Relaxed crystal structures

TmIrSn (P-62m), relaxed in r2SCAN:
{"group": "P-62m", "cell": {"a": 7.462, "c": 3.815}, "sites": [["Tm", "3f", 0.4033, 0, 0], ["Ir", "1a", 0, 0, 0], ["Ir", "2d", "1/3", "2/3", 0.5], ["Sn", "3g", 0.7365, 0, 0.5]]}

CaIrSn (P-62m), relaxed in r2SCAN:
{"group": "P-62m", "cell": {"a": 7.184, "c": 4.308}, "sites": [["Ca", "3f", 0.4121, 0, 0], ["Ir", "1a", 0, 0, 0], ["Ir", "2d", "1/3", "2/3", 0.5], ["Sn", "3g", 0.7477, 0, 0.5]]}

Ca3Ir2PtSn3 (P-62m), relaxed in r2SCAN:
{"group": "P-62m", "cell": {"a": 7.239, "c": 4.29}, "sites": [["Ca", "3f", 0.4104, 0, 0], ["Pt", "1a", 0, 0, 0], ["Ir", "2d", "1/3", "2/3", 0.5], ["Sn", "3g", 0.7413, 0, 0.5]]}

Ca3IrPt2Sn3 (P-62m), relaxed in r2SCAN:
{"group": "P-62m", "cell": {"a": 7.334, "c": 4.226}, "sites": [["Ca", "3f", 0.4093, 0, 0], ["Ir", "1a", 0, 0, 0], ["Pt", "2d", "1/3", "2/3", 0.5], ["Sn", "3g", 0.7514, 0, 0.5]]}

La3RuIr2Sn3 (P-62m), relaxed in r2SCAN:
{"group": "P-62m", "cell": {"a": 7.47, "c": 4.292}, "sites": [["La", "3f", 0.4162, 0, 0], ["Ru", "1a", 0, 0, 0], ["Ir", "2d", "1/3", "2/3", 0.5], ["Sn", "3g", 0.7574, 0, 0.5]]}

Ac3RhIr2Sn3 (P-62m), relaxed in r2SCAN:
{"group": "P-62m", "cell": {"a": 7.666, "c": 4.363}, "sites": [["Ac", "3f", 0.4194, 0, 0], ["Rh", "1a", 0, 0, 0], ["Ir", "2d", "1/3", "2/3", 0.5], ["Sn", "3g", 0.7594, 0, 0.5]]}

La3RhIr2Sn3 (P-62m), relaxed in r2SCAN:
{"group": "P-62m", "cell": {"a": 7.506, "c": 4.249}, "sites": [["La", "3f", 0.4181, 0, 0], ["Rh", "1a", 0, 0, 0], ["Ir", "2d", "1/3", "2/3", 0.5], ["Sn", "3g", 0.7547, 0, 0.5]]}

Ac3RuIr2Sn3 (P-62m), relaxed in r2SCAN:
{"group": "P-62m", "cell": {"a": 7.645, "c": 4.382}, "sites": [["Ac", "3f", 0.4184, 0, 0], ["Ru", "1a", 0, 0, 0], ["Ir", "2d", "1/3", "2/3", 0.5], ["Sn", "3g", 0.7627, 0, 0.5]]}

Ac3RuIr2Sn3 (P-62m), relaxed in BEEF-vdW:
{"group": "P-62m", "cell": {"a": 7.713, "c": 4.417}, "sites": [["Ac", "3f", 0.4164, 0, 0], ["Ru", "1a", 0, 0, 0], ["Ir", "2d", "1/3", "2/3", 0.5], ["Sn", "3g", 0.7611, 0, 0.5]]}
